Relaxed surfaces of Ca5Ge2N6 (C2/m)

Miller indices refer to the conventional cell with roughly a = 6.4 Å, b = 10.2 Å, c = 6.0 Å, beta = 97.6°. A slab's termination, or an adsorbate's site, needn't be the most stable one. Unless it was free, the lattice is the bulk crystal's, which may come from another functional.

A (11-1) slab (15 Ca, 6 Ge and 18 N atoms), relaxed in r2SCAN with the first 13 atoms held:
39
Lattice="6.0206 0 0 3.0189 7.6349 0 0 0 26.2986" pbc="T T F"
Ca 4.723 4.927 11.761
N 3.506 7.264 11.868
Ca 3.689 0.922 11.996
N 5.587 2.637 12.392
N 6.831 6.042 12.6
Ge 0.547 1.176 12.983
Ca 1.509 3.817 13.149
Ge 8.492 6.459 13.316
N 2.209 1.593 13.699
N 3.453 4.997 13.907
Ca 5.351 6.713 14.303
N 5.533 0.371 14.431
Ca 4.316 2.708 14.538
Ca 5.191 0.743 7.68
N 3.982 3.006 7.741
Ca 7.191 4.191 7.725
N 2.89 6.072 8.179
N 1.133 1.837 8.502
Ge 3.959 4.638 8.673
Ge 2.859 2.228 9.067
N 5.646 5.055 9.371
Ca 4.67 7.305 9.402
N 3.802 0.729 9.667
Ca 5.625 2.618 10.052
N 2.976 3.791 10.211
Ca 7.649 6.04 10.25
Ca 1.391 1.595 16.048
N 6.063 3.844 16.088
Ca 3.414 5.017 16.247
N 5.238 6.905 16.631
Ca 4.369 0.33 16.897
N 3.393 2.58 16.927
Ge 6.181 5.407 17.232
Ge 5.081 2.997 17.625
N 7.906 5.797 17.797
N 6.15 1.563 18.12
Ca 1.849 3.444 18.573
N 5.057 4.629 18.558
Ca 3.849 6.892 18.619

A (20-1) slab (20 Ca, 8 Ge and 24 N atoms), relaxed in r2SCAN with the first 22 atoms held:
52
Lattice="8.2038 0 0 1.8963 7.9817 0 0 0 26.9571" pbc="T T F"
N 3.425 0.713 11.434
N 1.486 3.168 11.434
N 4.623 3.653 11.748
Ca 1.099 0.868 11.986
Ca 7.243 3.475 11.986
Ca 5.055 6.244 11.986
N 7.675 6.065 12.224
N 6.976 1.023 12.539
N 2.608 6.551 12.539
Ge 9.093 7.186 12.837
Ca 4.591 0.663 13.479
Ca 1.706 4.313 13.479
Ge 7.304 5.772 14.12
N 7.524 3.953 14.419
N 5.585 6.407 14.419
N 8.722 6.893 14.733
Ca 7.258 1.501 14.971
Ca 5.198 4.108 14.971
Ca 3.138 6.714 14.971
N 1.674 1.323 15.209
N 4.811 1.808 15.523
N 2.871 4.262 15.523
Ca 3.38 4.754 7.742
N 1.384 5.497 8.41
Ge 9.383 7.359 8.506
N 7.628 7.777 8.58
Ca 7.227 5.563 8.937
Ca 3.089 0.09 9.085
N 0.653 0.38 9.131
Ca 0.733 2.747 9.126
N 3.528 2.934 9.239
N 4.787 5.696 9.374
N 6.782 3.331 9.639
Ge 5.08 3.927 9.879
Ca 5.898 1.139 10.389
Ca 2.376 5.384 10.544
Ge 3.202 2.537 11.115
Ge 3.095 2.439 15.842
Ca 5.817 7.573 16.413
Ca 8.602 3.837 16.568
Ge 1.216 1.049 17.078
N 7.719 1.645 17.319
N 3.406 7.262 17.583
N 2.769 2.042 17.718
Ca 5.563 2.229 17.831
N 5.644 4.596 17.826
Ca 3.208 4.886 17.872
Ca 9.17 7.395 18.02
N 8.769 5.18 18.377
Ge 7.014 5.599 18.451
N 6.809 7.461 18.547
Ca 2.917 0.222 19.215

A (10-1) slab (25 Ca, 10 Ge and 30 N atoms), relaxed in r2SCAN with the first 21 atoms held:
65
Lattice="8.2101 0 0 0 10.1731 0 0 0 27.2002" pbc="T T F"
N 7.486 3.523 11.375
Ge 0.274 5.087 11.443
N 7.486 6.651 11.375
N 7.399 0 12.189
N 1.735 5.087 12.671
Ge 0.65 0 13.417
N 1.648 1.564 13.486
N 1.648 8.609 13.486
Ca 3.46 0 13.6
Ca 7.565 2.76 13.6
Ca 3.46 3.322 13.6
Ca 3.46 6.851 13.6
Ca 7.565 7.413 13.6
N 5.272 1.564 13.714
N 5.272 8.609 13.714
Ge 6.27 0 13.783
N 5.185 5.087 14.529
N 7.731 0 15.011
N 7.645 3.523 15.825
Ge 6.646 5.087 15.757
N 7.645 6.651 15.825
N 3.671 0 7.797
Ca 3.723 2.431 8.716
Ca 3.723 7.742 8.716
Ge 5.185 0 8.828
N 6.108 1.594 8.977
Ca 7.947 3.065 9.042
Ca 7.947 7.108 9.042
N 6.108 8.579 8.977
Ge 2.457 0 9.212
N 1.447 1.551 9.232
N 1.447 8.622 9.232
Ca 7.871 0 9.646
N 1.35 5.087 9.845
N 3.91 0 10.546
Ge 2.884 5.087 10.951
N 3.874 3.536 11.052
N 3.874 6.637 11.052
Ca 5.53 1.789 11.284
Ca 1.701 2.381 11.323
Ca 1.701 7.792 11.323
Ca 5.53 8.384 11.284
Ca 5.661 5.087 11.683
Ca 1.259 5.087 15.517
Ca 1.39 1.789 15.916
Ca 5.219 2.381 15.877
Ca 5.219 7.792 15.877
Ca 1.39 8.384 15.916
N 3.046 3.536 16.148
N 3.046 6.637 16.148
Ge 4.036 5.087 16.249
N 3.01 0 16.655
N 5.57 5.087 17.356
Ca 7.26 0 17.554
Ge 4.463 0 17.988
N 5.473 1.551 17.969
N 5.473 8.622 17.969
N 0.812 1.594 18.223
Ca 7.183 3.065 18.158
Ca 7.183 7.108 18.158
N 0.812 8.579 18.223
Ge 1.736 0 18.372
Ca 3.197 2.431 18.484
Ca 3.197 7.742 18.484
N 3.249 0 19.403

A (131) slab (20 Ca, 8 Ge and 24 N atoms), relaxed in r2SCAN with the first 26 atoms held:
52
Lattice="8.2038 0 0 2.1975 9.1197 0 0 0 24.4873" pbc="T T F"
Ge 3.205 4.041 10.122
Ca 6.493 0.412 10.452
N 1.486 4.456 10.688
N 3.576 2.237 10.77
Ca 7.243 5.056 10.885
N 7.524 7.535 10.891
Ca 5.198 8.106 10.938
Ca 0.956 2.037 10.991
N 2.871 8.678 10.985
N 4.623 4.856 11.105
N 6.712 2.637 11.187
Ca 1.706 6.681 11.424
Ge 4.993 3.052 11.754
Ge 7.304 7.588 12.734
Ca 2.388 3.959 13.064
N 5.585 8.002 13.3
N 7.675 5.783 13.382
N 1.222 1.962 13.503
Ca 7.1 2.533 13.55
Ca 3.138 8.603 13.496
N 4.773 3.105 13.596
Ca 5.055 5.583 13.603
N 8.722 8.403 13.717
N 2.608 6.184 13.799
Ca 3.608 1.108 14.036
Ge 9.093 6.598 14.365
Ge 7.281 0.605 7.733
N 5.584 1.007 8.03
Ca 4.698 5.922 7.977
Ca 3.263 1.452 8.284
N 3.404 3.97 8.291
Ca 9.132 4.259 8.268
N 9.835 7.997 8.277
N 6.956 5.195 8.415
N 0.547 1.463 8.497
Ca 7.422 7.472 8.474
N 4.878 8.202 8.619
Ca 5.824 3.228 8.83
Ge 3.182 8.663 9.111
Ge 0.912 1.977 15.377
Ca 6.474 7.412 15.658
N 7.419 2.438 15.868
N 1.35 0.056 15.99
Ca 4.875 3.168 16.013
N 5.342 5.445 16.072
Ca 6.837 0.068 16.203
N 2.462 2.643 16.21
Ca 3.166 6.381 16.219
N 8.894 6.67 16.197
N 4.516 0.513 16.458
Ca 7.599 4.717 16.51
Ge 2.819 0.915 16.754
